Relaxed structures from a DFT study of interstitial He at the coherent twin boundary on (111) in Rh (Fm-3m)

They can include metastable forms and reference structures, such as a clean host or a free molecule. Learned potentials proposed many of the starting structures, and made any amorphous part.

A guest at one site (HeRh192), relaxed in r2SCAN:
193
Lattice="8.0634 -4.6554 0 0 9.3109 0 0 0 35.1183" pbc="T T T"
He 0.765 0.442 1.311
Rh 4.056 -0.769 2.198
Rh 6.715 -0.74 2.202
Rh 2.733 1.578 2.214
Rh 5.387 1.553 2.194
Rh 8.058 1.553 2.193
Rh 1.362 3.898 2.198
Rh 4.038 3.89 2.194
Rh 6.715 3.878 2.199
Rh 2.716 6.185 2.202
Rh 5.373 6.203 2.193
Rh 7.99 -2.945 2.308
Rh 1.444 8.393 2.308
Rh 6.723 -3.882 4.419
Rh 2.717 -1.561 4.434
Rh 5.386 -1.548 4.407
Rh 1.355 0.783 4.418
Rh 4.04 0.781 4.402
Rh 6.725 0.787 4.407
Rh 0.006 3.134 4.434
Rh 2.696 3.108 4.402
Rh 5.383 3.108 4.401
Rh 1.352 5.439 4.407
Rh 4.043 5.431 4.407
Rh -0.001 7.764 4.419
Rh 4.042 -2.326 6.597
Rh 6.724 -2.321 6.6
Rh 0.006 0.004 6.598
Rh 2.699 0.004 6.596
Rh 5.383 0.007 6.592
Rh 1.352 2.336 6.596
Rh 4.041 2.334 6.589
Rh 6.726 2.331 6.595
Rh 0.006 4.665 6.597
Rh 2.697 4.659 6.592
Rh 5.381 4.66 6.595
Rh 1.351 6.985 6.6
Rh 5.386 -3.103 8.796
Rh 1.352 -0.771 8.792
Rh 4.04 -0.772 8.79
Rh 6.726 -0.77 8.792
Rh 0.007 1.557 8.792
Rh 2.695 1.556 8.787
Rh 5.38 1.555 8.791
Rh 1.351 3.886 8.79
Rh 4.037 3.883 8.791
Rh 6.725 3.883 8.793
Rh 0.005 6.216 8.796
Rh 2.695 6.211 8.792
Rh 4.038 -2.324 10.988
Rh 6.726 -2.324 10.99
Rh 0.006 0.004 10.988
Rh 2.694 0.004 10.988
Rh 5.381 0.004 10.988
Rh 1.35 2.332 10.988
Rh 4.036 2.331 10.988
Rh 6.724 2.332 10.989
Rh 0.006 4.66 10.988
Rh 2.694 4.659 10.988
Rh 5.381 4.658 10.989
Rh 1.35 6.987 10.99
Rh 6.724 -3.876 13.172
Rh 2.693 -1.548 13.172
Rh 5.38 -1.549 13.172
Rh 1.349 0.779 13.172
Rh 4.036 0.779 13.172
Rh 6.724 0.779 13.173
Rh 0.005 3.107 13.172
Rh 2.692 3.107 13.172
Rh 5.38 3.107 13.172
Rh 1.349 5.434 13.172
Rh 4.037 5.434 13.173
Rh 0.005 7.762 13.172
Rh 5.379 -3.101 15.365
Rh 1.348 -0.773 15.365
Rh 4.035 -0.773 15.365
Rh 6.723 -0.773 15.365
Rh 0.004 1.554 15.365
Rh 2.692 1.554 15.365
Rh 5.379 1.554 15.365
Rh 1.347 3.882 15.365
Rh 4.035 3.882 15.365
Rh 6.723 3.882 15.365
Rh 0.004 6.21 15.365
Rh 2.692 6.21 15.365
Rh 4.034 -2.326 17.557
Rh 6.722 -2.326 17.557
Rh 0.003 0.002 17.557
Rh 2.69 0.002 17.557
Rh 5.378 0.002 17.557
Rh 1.347 2.33 17.557
Rh 4.034 2.33 17.557
Rh 6.722 2.33 17.557
Rh 0.003 4.657 17.557
Rh 2.69 4.658 17.557
Rh 5.378 4.657 17.557
Rh 1.346 6.985 17.557
Rh 6.721 -3.878 19.749
Rh 2.689 -1.55 19.749
Rh 5.377 -1.551 19.749
Rh 1.346 0.777 19.749
Rh 4.033 0.777 19.749
Rh 6.721 0.777 19.749
Rh 0.002 3.105 19.749
Rh 2.689 3.105 19.749
Rh 5.377 3.105 19.749
Rh 1.345 5.433 19.749
Rh 4.033 5.433 19.749
Rh 0.002 7.76 19.749
Rh 5.376 -3.103 21.942
Rh 1.344 -0.775 21.942
Rh 4.032 -0.775 21.942
Rh 6.72 -0.775 21.942
Rh 0.001 1.552 21.942
Rh 2.688 1.552 21.942
Rh 5.376 1.553 21.942
Rh 1.344 3.88 21.942
Rh 4.033 3.88 21.942
Rh 6.72 3.88 21.942
Rh 0.001 6.208 21.942
Rh 2.688 6.208 21.942
Rh 4.031 -2.327 24.125
Rh 6.719 -2.328 24.126
Rh 0 0 24.126
Rh 2.688 0 24.126
Rh 5.375 0 24.125
Rh 1.344 2.328 24.126
Rh 4.032 2.328 24.126
Rh 6.719 2.328 24.126
Rh 0 4.655 24.125
Rh 2.688 4.656 24.125
Rh 5.375 4.656 24.126
Rh 1.343 6.984 24.126
Rh 5.373 -1.552 26.322
Rh 8.062 -1.553 26.322
Rh 1.343 0.776 26.322
Rh 4.031 0.776 26.322
Rh 6.718 0.774 26.322
Rh 2.687 3.104 26.322
Rh 5.374 3.103 26.323
Rh 8.062 3.102 26.322
Rh 1.342 5.43 26.322
Rh 4.029 5.431 26.322
Rh 6.717 5.431 26.322
Rh 2.686 7.759 26.322
Rh 6.715 -2.329 28.52
Rh 2.686 0 28.52
Rh 5.372 -0.001 28.52
Rh 8.06 -0.006 28.516
Rh 1.342 2.327 28.52
Rh 4.031 2.328 28.52
Rh 6.717 2.325 28.519
Rh 2.685 4.654 28.52
Rh 5.372 4.656 28.519
Rh 8.06 4.654 28.516
Rh 1.341 6.981 28.52
Rh 4.025 6.983 28.516
Rh 8.06 -3.102 30.697
Rh 4.03 -0.778 30.706
Rh 6.716 -0.777 30.707
Rh 5.372 1.549 30.709
Rh 8.059 1.545 30.701
Rh 2.688 1.552 30.702
Rh 1.341 3.88 30.706
Rh 4.027 3.878 30.709
Rh 6.713 3.876 30.696
Rh 2.685 6.205 30.707
Rh 5.368 6.207 30.701
Rh 1.343 8.532 30.697
Rh 5.371 -1.553 32.903
Rh 8.059 -1.554 32.906
Rh 1.351 0.781 32.881
Rh 4.032 0.776 32.902
Rh 6.714 0.77 32.902
Rh 2.688 3.105 32.902
Rh 5.37 3.101 32.905
Rh 8.059 3.08 32.867
Rh 1.34 5.428 32.903
Rh 4.023 5.431 32.902
Rh 6.696 5.44 32.867
Rh 2.684 7.757 32.906
Rh 7.982 4.609 34.913
Rh 6.712 -2.321 35.104
Rh 2.729 -0.009 35.079
Rh 5.38 0.003 35.109
Rh 8.058 -0.002 35.109
Rh 4.029 2.326 35.11
Rh 6.717 2.314 35.105
Rh 1.357 2.369 35.079
Rh 2.692 4.658 35.109
Rh 5.362 4.661 35.105
Rh 1.346 6.974 35.104
Rh 4.027 6.98 35.109

A guest at one site (HeRh192), relaxed in r2SCAN:
193
Lattice="8.0634 -4.6554 0 0 9.3109 0 0 0 35.1183" pbc="T T T"
Rh 4.032 -2.321 -0.001
Rh 6.72 -2.321 -0.001
Rh 0 0.007 -0.001
Rh 2.688 0.007 -0.001
Rh 5.376 0.007 -0.001
Rh 1.344 2.335 -0.001
Rh 4.032 2.335 -0.001
Rh 6.72 2.335 -0.001
Rh 0 4.662 -0.001
Rh 2.688 4.663 -0.001
Rh 5.376 4.662 -0.001
Rh 1.344 6.99 -0.001
Rh 5.376 -3.098 2.191
Rh 1.344 -0.77 2.191
Rh 4.032 -0.77 2.191
Rh 6.72 -0.77 2.191
Rh 0 1.558 2.191
Rh 2.688 1.558 2.19
Rh 5.376 1.558 2.191
Rh 1.344 3.885 2.191
Rh 4.032 3.885 2.191
Rh 6.72 3.885 2.191
Rh 0 6.213 2.191
Rh 2.688 6.213 2.191
Rh 6.72 -3.875 4.384
Rh 2.688 -1.547 4.384
Rh 5.376 -1.547 4.383
Rh 1.344 0.78 4.384
Rh 4.032 0.78 4.384
Rh 6.72 0.781 4.384
Rh 0 3.108 4.384
Rh 2.688 3.108 4.384
Rh 5.376 3.108 4.384
Rh 1.344 5.436 4.383
Rh 4.032 5.436 4.383
Rh 0.001 7.764 4.383
Rh 4.032 -2.324 6.567
Rh 6.72 -2.324 6.568
Rh 0 0.004 6.568
Rh 2.688 0.004 6.568
Rh 5.376 0.004 6.568
Rh 1.345 2.331 6.567
Rh 4.032 2.331 6.567
Rh 6.72 2.331 6.568
Rh 0 4.659 6.567
Rh 2.688 4.659 6.567
Rh 5.376 4.659 6.567
Rh 1.344 6.987 6.567
Rh 5.376 -3.101 8.764
Rh 1.344 -0.774 8.764
Rh 4.032 -0.774 8.764
Rh 6.72 -0.774 8.764
Rh 0 1.554 8.764
Rh 2.688 1.554 8.765
Rh 5.376 1.554 8.764
Rh 1.344 3.882 8.763
Rh 4.032 3.882 8.763
Rh 6.72 3.882 8.764
Rh 0.001 6.21 8.764
Rh 2.688 6.209 8.764
Rh 4.032 -2.327 10.961
Rh 6.72 -2.327 10.96
Rh 0 0 10.96
Rh 2.688 0 10.961
Rh 5.377 0 10.96
Rh 1.345 2.328 10.959
Rh 4.032 2.328 10.959
Rh 6.72 2.328 10.96
Rh 0.001 4.657 10.96
Rh 2.688 4.657 10.961
Rh 5.376 4.657 10.96
Rh 1.344 6.984 10.961
Rh 2.688 -1.552 13.149
Rh 5.377 -1.553 13.146
Rh 1.344 0.775 13.144
Rh 4.032 0.775 13.144
Rh 6.721 0.775 13.144
Rh 0.004 3.102 13.14
Rh 2.688 3.104 13.144
Rh 5.372 3.102 13.14
Rh 1.344 5.432 13.145
Rh 4.032 5.432 13.145
Rh 6.719 5.43 13.144
Rh 0 7.758 13.146
Rh 8.061 -3.103 15.333
Rh 4.035 -0.779 15.338
Rh 6.724 -0.777 15.336
Rh 2.688 1.552 15.336
Rh 5.379 1.553 15.333
Rh 1.344 3.88 15.338
Rh 4.033 3.88 15.338
Rh 6.715 3.878 15.336
Rh 0.002 6.206 15.341
Rh 2.688 6.205 15.343
Rh 5.374 6.206 15.341
Rh 1.342 8.532 15.338
Rh 6.722 -2.331 17.534
Rh 2.688 -0.005 17.524
Rh 5.399 -0.013 17.507
Rh 1.348 2.334 17.523
Rh 4.028 2.334 17.523
Rh 6.718 2.325 17.534
Rh 8.041 4.643 17.507
Rh 0.007 4.654 17.534
Rh 2.688 4.655 17.54
Rh 5.37 4.654 17.534
Rh 1.345 6.981 17.539
Rh 4.032 6.981 17.539
Rh 1.171 0.768 19.631
Rh 4.205 0.768 19.631
Rh 5.382 -1.569 19.742
Rh 6.754 0.77 19.738
Rh 0.003 3.116 19.747
Rh 2.688 3.115 19.742
Rh 5.374 3.116 19.747
Rh 8.058 3.087 19.742
Rh 1.339 5.428 19.745
Rh 4.038 5.428 19.745
Rh 6.686 5.426 19.738
Rh 2.688 7.713 19.725
He 2.688 0.67 20.629
Rh 6.721 -0.762 21.95
Rh 6.719 3.893 21.95
Rh 2.688 6.218 21.949
Rh 5.375 -3.101 21.95
Rh 8.056 -3.093 21.956
Rh 4.061 -0.799 21.98
Rh 5.384 1.563 21.956
Rh 1.334 3.897 21.954
Rh 4.043 3.897 21.954
Rh 0.001 6.21 21.95
Rh 1.316 8.512 21.98
Rh 2.688 1.654 22.145
Rh 4.033 -2.321 24.149
Rh 6.717 -2.314 24.147
Rh 0 0.013 24.145
Rh 5.376 0.013 24.145
Rh 8.06 0.016 24.148
Rh 6.722 2.341 24.147
Rh 2.688 4.67 24.146
Rh 5.379 4.672 24.148
Rh 1.344 6.99 24.149
Rh 2.688 -0.003 24.171
Rh 1.324 2.353 24.186
Rh 4.053 2.353 24.186
Rh 6.719 -3.866 26.347
Rh 5.376 -1.541 26.348
Rh 6.721 0.789 26.347
Rh 1.343 5.443 26.346
Rh 4.034 5.443 26.346
Rh 0 7.77 26.348
Rh 2.688 -1.547 26.353
Rh 8.055 -1.536 26.355
Rh 1.342 0.785 26.357
Rh 4.034 0.785 26.357
Rh 2.688 3.12 26.359
Rh 5.385 3.12 26.355
Rh 4.033 -2.318 28.548
Rh 6.719 -2.319 28.549
Rh 0 0.01 28.547
Rh 2.688 0.009 28.549
Rh 5.377 0.01 28.547
Rh 1.344 2.338 28.55
Rh 4.033 2.338 28.55
Rh 6.721 2.337 28.549
Rh 0.001 4.667 28.549
Rh 2.688 4.666 28.547
Rh 5.375 4.667 28.549
Rh 1.344 6.993 28.548
Rh 5.376 -3.094 30.734
Rh 1.344 -0.767 30.732
Rh 4.033 -0.767 30.732
Rh 6.719 -0.767 30.733
Rh 0 1.561 30.732
Rh 2.688 1.561 30.732
Rh 5.377 1.561 30.732
Rh 1.344 3.889 30.732
Rh 4.032 3.889 30.732
Rh 6.72 3.889 30.733
Rh 0.001 6.217 30.734
Rh 2.688 6.216 30.732
Rh 6.72 -3.872 32.925
Rh 2.688 -1.543 32.925
Rh 5.376 -1.544 32.925
Rh 1.344 0.784 32.925
Rh 4.032 0.784 32.925
Rh 6.72 0.784 32.925
Rh 0.001 3.111 32.925
Rh 2.688 3.112 32.925
Rh 5.376 3.111 32.925
Rh 1.345 5.44 32.925
Rh 4.032 5.44 32.925
Rh 0 7.767 32.925
